Relaxed point defects in AgInMg2S4 (Cmmm)

Each is one defect in a periodic cell, named by the atoms that it adds and removes. Nearby atoms may have rearranged, and its site needn't be the most stable one. Unless it was free, the lattice is the bulk crystal's, which may come from another functional.

In in place of one Ag atom (Ag5In7Mg12S24, charge +1, atomic moments summing to 0.7 μB), loosely relaxed in r2SCAN+rVV10:
48
Lattice="-5.3094 3.7691 -7.4715 5.3094 3.7691 -7.4715 0 -7.5383 -7.4715" pbc="T T T"
Ag 0.004 0 -18.645
S -0.005 -1.978 -16.819
Mg -2.626 -1.857 -16.847
Mg 2.625 -1.859 -16.848
S 0.007 1.963 -16.819
S 0 5.624 -16.777
S -2.692 -0.009 -14.953
Ag 0 0.01 -14.976
S 2.692 -0.013 -14.961
In 0.005 3.742 -14.943
Mg -2.621 -1.853 -13.066
S 0 -1.937 -13.098
Mg 2.622 -1.854 -13.066
Mg -2.656 1.878 -13.088
Mg 2.656 1.879 -13.088
S 0.002 1.961 -13.078
S 0.002 5.627 -13.108
S -2.625 -3.765 -11.217
S 2.635 -3.763 -11.213
In 0.006 -3.739 -11.235
In -5.305 0.001 -11.212
S -2.675 -0.001 -11.212
Ag 0.002 -0.002 -11.217
S 2.681 -0.003 -11.216
In 0.002 3.742 -11.195
S -2.628 3.762 -11.214
S 2.631 3.763 -11.209
S -0.001 -1.962 -9.351
Mg -2.623 1.848 -9.363
Mg 2.625 1.851 -9.36
S 0 -5.628 -9.32
Mg -2.652 -1.879 -9.338
Mg 2.657 -1.883 -9.337
S 0.001 1.936 -9.33
In 0.002 -3.74 -7.485
S -2.686 0.011 -7.465
Ag 0.005 -0.014 -7.453
S 2.698 0.006 -7.472
S -2.662 3.767 -7.478
In 0.005 3.77 -7.477
S 2.669 3.769 -7.479
S 0.003 -5.625 -5.648
S -0.005 -1.966 -5.608
Mg -2.625 1.855 -5.579
Mg 2.628 1.859 -5.581
S 0.005 1.973 -5.608
Ag -0.001 -0.005 -3.78
In 0 -0.003 -0.007

In in place of one Mg atom (Ag6In7Mg11S24, charge -1), loosely relaxed in r2SCAN+rVV10:
48
Lattice="-5.3094 3.7691 -7.4715 5.3094 3.7691 -7.4715 0 -7.5383 -7.4715" pbc="T T T"
Ag 0.03 0.013 -18.688
S -0.022 -1.96 -16.808
Mg -2.645 -1.872 -16.835
Mg 2.677 -1.943 -16.76
S 0.019 1.953 -16.82
S -2.677 0.163 -15.091
Ag -5.276 -3.754 -14.914
Ag -0.022 -0.018 -14.943
S 2.665 0.009 -14.928
In 0.008 3.774 -14.949
S 0.172 -1.973 -13.077
In -2.651 -1.884 -13.08
Mg 2.652 -1.889 -13.078
S 5.135 -1.793 -13.078
Mg -2.663 1.917 -13.092
S -0.023 1.948 -13.091
Mg 2.648 1.868 -13.066
S 0.023 5.589 -13.072
S -2.633 3.812 -11.26
In 0.007 -3.778 -11.2
S 2.655 -3.78 -11.225
In -5.303 0.02 -11.191
Ag -0.025 -0.014 -11.245
S 2.664 0.013 -11.193
S 2.647 3.733 -11.208
In 0.005 3.764 -11.212
S -2.621 -3.933 -11.062
S -2.683 0.138 -11.079
Mg 2.631 -1.831 -9.396
S 0.035 1.935 -9.36
S 0.047 -5.608 -9.341
Mg -2.665 -1.894 -9.319
S -0.05 -1.93 -9.349
S 5.275 1.835 -9.32
Mg -2.655 1.881 -9.342
Mg 2.657 1.884 -9.344
S -2.617 3.628 -7.61
In 0.007 -3.755 -7.49
Ag -0.002 -0.004 -7.486
S 2.672 0.037 -7.477
In 0.003 3.752 -7.483
S 2.655 3.751 -7.495
S -2.667 -0.044 -7.422
S 0.004 -1.95 -5.596
Mg -2.645 1.849 -5.593
S -0.004 1.944 -5.616
Mg 2.662 1.903 -5.616
Ag 0.01 -0.003 -3.727

One Mg vacancy (Ag12In12Mg23S48, charge -2), relaxed in r2SCAN+rVV10:
95
Lattice="10.6188 -7.5383 0 -10.6188 -7.5383 0 0 -7.5383 -11.2073" pbc="T T T"
In 0.044 -18.876 -11.18
S 2.694 -15.055 -11.189
Ag -10.548 -15.034 -11.154
In -5.351 -15.046 -11.18
Ag -5.377 -11.349 -11.154
S 2.619 -11.329 -11.189
S -0.155 -20.656 -9.338
Mg 2.661 -17.053 -9.338
Mg -2.653 -16.962 -9.338
S -0.005 -17.012 -9.338
S -5.301 -16.909 -9.338
S 5.323 -16.896 -9.339
S -5.151 -13.267 -9.338
Mg -2.644 -13.218 -9.339
Mg 2.657 -13.192 -9.338
S 5.329 -13.248 -9.338
Mg 7.957 -13.165 -9.338
S -0.016 -13.137 -9.338
S -0.009 -9.487 -9.338
Mg -2.653 -9.423 -9.338
Mg 2.651 -9.331 -9.339
In 0.045 -18.876 -7.497
S -2.682 -15.091 -7.451
Ag 0.005 -15.094 -7.468
S 2.694 -15.055 -7.488
In 5.317 -15.077 -7.47
In -5.349 -15.046 -7.496
Ag -5.377 -11.349 -7.523
S -2.632 -11.3 -7.462
In -0.004 -11.307 -7.47
S 2.62 -11.329 -7.488
Ag 5.309 -11.291 -7.468
S -2.674 -7.546 -7.462
Ag 0.072 -7.496 -7.523
S 7.996 -11.292 -7.45
S -8.007 -11.198 -7.365
S 2.701 -7.65 -7.365
Mg -7.963 -13.192 -5.698
Mg -2.653 -16.961 -5.609
S -0.031 -17.022 -5.587
Mg 2.639 -16.952 -5.6
S -5.309 -13.243 -5.589
Mg -2.665 -13.2 -5.612
Mg 2.656 -13.192 -5.622
S 5.323 -13.246 -5.61
Mg 7.977 -13.185 -5.612
S -0.011 -13.139 -5.611
S -0.016 -9.48 -5.611
S -5.29 -9.366 -5.61
Mg -2.653 -9.422 -5.615
Mg 2.674 -9.433 -5.599
S 5.344 -9.363 -5.587
S 0.003 -5.602 -5.59
S 2.694 -15.066 -3.773
S 2.619 -11.318 -3.772
S -2.684 -15.071 -3.72
Ag 0.012 -15.083 -3.732
S -8 -11.318 -3.697
Ag -5.317 -11.301 -3.736
S -2.622 -11.313 -3.75
In 0.006 -11.306 -3.737
Ag 5.301 -11.301 -3.733
S 7.997 -11.313 -3.721
In -5.312 -7.54 -3.736
S -2.684 -7.533 -3.749
Ag 0.012 -7.545 -3.737
S 2.694 -7.528 -3.697
In 5.307 -7.54 -3.733
In 0.007 -3.767 -3.733
Mg -2.641 -13.184 -1.858
S 0.003 -13.14 -1.88
S -0.031 -9.483 -1.883
Mg -7.945 -9.432 -1.87
S -5.275 -9.362 -1.883
Mg -2.653 -9.423 -1.861
Mg 2.639 -9.413 -1.87
S 5.329 -9.366 -1.859
Mg 7.966 -9.423 -1.854
S -5.309 -5.705 -1.88
Mg -2.665 -5.662 -1.857
S 5.324 -5.707 -1.859
S -0.01 -5.6 -1.859
S -0.016 -1.941 -1.859
Mg 2.657 -13.192 -1.772
Mg 2.657 -5.654 -1.848
S 2.612 -11.196 -0.105
S -7.918 -7.648 -0.105
Ag -5.31 -11.29 -0.001
S -2.623 -11.293 -0.02
S -2.683 -7.554 -0.019
Ag 0.005 -7.556 -0.001
In 5.317 -7.539 0.001
S 7.945 -7.545 -0.007
S -2.632 -3.761 -0.008
In -0.004 -3.769 0.001
